Relaxed surfaces of InAgGeS4 (Pna21)

Miller indices refer to the conventional cell with roughly a = 13.0 Å, b = 7.9 Å, c = 6.4 Å. A slab's termination, or an adsorbate's site, needn't be the most stable one. Unless it was free, the lattice is the bulk crystal's, which may come from another functional.

A (010) slab (8 Ag, 8 Ge, 8 In and 32 S atoms), relaxed in r2SCAN:
56
Lattice="6.3825 0 0 0 13.4302 0 0 0 30.2071" pbc="T T F"
S 0.792 5.169 7.071
S 4.365 8.038 7.553
In 0.131 7.142 8.33
S 1.333 9.269 8.544
S 4.06 4.406 8.61
Ge 6.314 4.029 8.76
S 0.419 1.982 8.986
Ge 3.426 9.004 9.262
Ag 2.775 2.391 9.355
S 4.056 11.151 9.48
Ag 0.065 10.69 10.008
S 0.558 5.587 10.475
In 3.104 5.477 10.606
S 3.847 7.836 11.119
S 4.089 1.231 11.197
In 3.267 12.325 11.541
S 0.759 12.384 11.657
S 0.936 2.293 12.738
S 3.737 4.505 12.833
Ge 3.167 2.342 12.897
Ag 6.272 4.639 12.851
Ag 3.172 9.107 13.214
S 0.622 9.197 13.297
Ge 0.02 11.335 13.481
S 4.18 11.406 13.64
S 3.876 1.331 14.745
In 6.373 1.314 14.789
S 0.856 5.717 14.971
S 0.856 12.432 15.236
In 6.373 8.029 15.418
S 3.876 8.046 15.462
S 4.18 4.691 16.567
Ge 0.02 4.619 16.726
S 0.622 2.482 16.91
Ag 3.172 2.392 16.993
Ge 3.167 9.057 17.31
S 3.737 11.22 17.375
Ag 6.272 11.355 17.356
S 0.936 9.009 17.469
S 0.759 5.669 18.55
In 3.267 5.61 18.666
S 4.089 7.946 19.01
S 3.847 1.121 19.088
In 3.104 12.192 19.601
S 0.558 12.302 19.732
Ag 0.065 3.975 20.199
S 4.056 4.436 20.727
Ge 3.426 2.289 20.945
Ag 2.775 9.106 20.852
S 0.419 8.697 21.221
Ge 6.314 10.744 21.447
S 4.06 11.121 21.597
S 1.333 2.554 21.663
In 0.131 0.427 21.878
S 4.365 1.323 22.654
S 0.792 11.885 23.136

A (010) slab (8 Ag, 8 Ge, 8 In and 32 S atoms), relaxed in r2SCAN with the first 24 atoms held:
56
Lattice="6.3825 0 0 0 13.4302 0 0 0 29.8617" pbc="T T F"
S 0.711 12.237 11.543
In 3.21 12.248 11.492
S 0.977 2.131 12.707
Ge 3.196 2.24 12.89
S 3.817 4.386 12.955
Ag 6.349 4.456 13
S 0.626 9.044 13.305
Ag 3.158 8.975 13.26
Ge 0.005 11.19 13.37
S 4.168 11.299 13.553
S 3.903 1.193 14.717
In 0.019 1.182 14.768
S 0.887 5.568 15.094
S 0.887 12.283 15.113
In 0.019 7.897 15.439
S 3.903 7.908 15.49
S 4.168 4.584 16.654
Ge 0.005 4.475 16.837
S 0.626 2.329 16.902
Ag 3.158 2.26 16.947
Ag 6.349 11.171 17.207
Ge 3.196 8.955 17.317
S 3.817 11.102 17.252
S 0.977 8.846 17.5
S 0.849 5.439 7.189
S 4.061 7.996 7.571
S 5.867 0.977 7.89
In 6.318 7.396 8.346
S 4.206 4.411 8.734
Ag 3.571 1.939 8.795
Ge 0.068 4.258 8.876
S 0.831 2.131 9.004
S 1.043 9.349 9.204
Ag 6.068 12.362 9.243
Ge 3.23 8.994 9.338
S 3.855 11.151 9.363
S 0.692 5.51 10.663
In 3.233 5.462 10.768
S 3.979 7.83 11.126
S 4.095 1.137 11.19
S 0.735 5.494 18.671
In 3.25 5.497 18.758
S 4.066 7.862 19.078
S 3.913 1.167 19.167
In 3.115 12.223 19.395
S 0.622 12.305 19.388
Ag 6.319 3.85 20.328
Ag 2.636 8.982 20.722
S 3.947 4.379 20.87
Ge 3.342 2.21 21.072
Ge 6.299 11.242 21.314
S 4.033 11.144 21.377
S 1.226 2.407 21.749
S 0.604 9.331 21.941
In 0.002 0.291 22.17
S 4.266 1.385 22.868

A (120) slab (12 Ag, 12 Ge, 12 In and 48 S atoms), relaxed in r2SCAN with the first 39 atoms held:
84
Lattice="6.3825 0 0 0 27.9962 0 0 0 27.9976" pbc="T T F"
S 4.168 4.279 11.515
Ge 0.005 4.226 11.721
S 0.887 26.342 11.652
S 3.817 18.157 11.808
Ag 6.349 18.236 11.832
S 0.711 12.406 12.027
In 3.21 12.402 11.975
S 0.977 15.924 12.206
S 0.626 2.185 12.389
Ge 3.196 16.08 12.351
Ag 3.158 2.131 12.451
S 4.078 8.102 12.899
S 0.711 5.745 13.179
In 3.21 5.77 13.224
In 0.019 22.226 13.202
S 3.903 22.251 13.247
S 0.887 19.894 13.527
S 3.817 25.811 14.037
Ag 6.349 25.865 13.975
Ge 0.005 11.916 14.075
S 4.168 12.072 14.22
S 3.903 15.59 14.399
In 0.019 15.594 14.451
S 0.626 9.839 14.617
Ag 3.158 9.76 14.594
Ge 3.196 23.771 14.705
S 4.078 1.654 14.773
S 0.977 23.718 14.911
S 4.168 19.389 15.301
S 0.887 13.457 15.439
Ge 0.005 19.336 15.508
S 3.817 5.272 15.595
Ag 6.349 5.351 15.618
S 0.711 27.517 15.813
In 3.21 27.513 15.761
S 0.977 3.038 15.993
Ge 3.196 3.195 16.138
Ag 3.158 17.242 16.237
S 0.626 17.296 16.175
S 4.051 27.915 7.012
S 3.66 3.492 7.957
S 1.239 25.27 8.228
S 0.967 1.013 8.37
Ge 3.218 1.457 8.355
Ag 6.009 3.083 8.358
In 3.368 26.368 8.759
S 3.865 7.266 9.283
S 4.591 24.393 9.503
S 0.945 4.787 9.764
In 6.108 6.868 10.043
Ge 0.311 24.786 10.139
S 3.651 10.684 10.164
S 3.862 0.446 10.429
In 0.041 0.496 10.606
Ag 5.991 10.714 10.696
Ge 3.197 8.638 10.889
S 0.838 22.735 10.879
S 0.963 8.691 10.991
S 3.985 14.491 10.976
Ag 3.217 23.367 11.168
In 2.928 21.111 16.474
S 4.097 23.24 16.688
In 6.336 9.535 17.041
S 3.783 9.542 17.211
S 0.667 20.668 17.164
S 0.683 7.141 17.269
Ag 5.925 12.885 17.498
S 3.588 13.45 17.726
Ge 0.061 26.913 17.915
Ag 2.864 25.066 18.048
S 4.178 27.162 17.982
S 3.966 2.706 18.149
In 0.118 2.59 18.282
Ge 3.125 11.511 18.447
S 0.514 24.924 18.574
S 0.878 11.128 18.671
S 0.826 0.501 19.294
Ag 3.24 4.768 19.265
Ge 0.254 6.557 19.394
In 3.338 8.638 19.714
S 0.852 4.451 19.837
S 4.547 6.563 20.166
S 3.985 10.887 20.381
S 1.193 8.01 20.721

A (100) slab (4 Ag, 4 Ge, 4 In and 16 S atoms), relaxed in r2SCAN:
28
Lattice="6.3825 0 0 0 7.8936 0 0 0 25.5364" pbc="T T F"
S 0.959 5.929 7.139
S 0.705 1.63 7.211
S 4.193 7.365 7.91
In 2.994 1.57 8.009
Ge 0.063 7.557 8.153
Ag 0.057 3.95 8.296
S 3.876 3.782 8.505
Ag 3.137 7.697 10.27
S 0.583 7.865 10.37
Ge 3.196 3.809 10.641
S 0.981 3.633 10.715
S 4.022 1.955 11.596
S 3.915 5.666 11.618
In 0.051 5.754 11.555
S 0.724 2.228 13.919
S 0.831 5.939 13.94
In 3.242 2.14 13.982
S 4.172 4.26 14.821
Ge 0.005 4.085 14.895
S 3.774 0.029 15.166
Ag 6.328 0.197 15.266
S 0.685 4.112 17.031
Ag 3.248 3.943 17.24
Ge 3.254 0.336 17.383
In 6.185 6.324 17.527
S 1.002 0.529 17.627
S 3.897 6.263 18.325
S 4.15 1.965 18.398
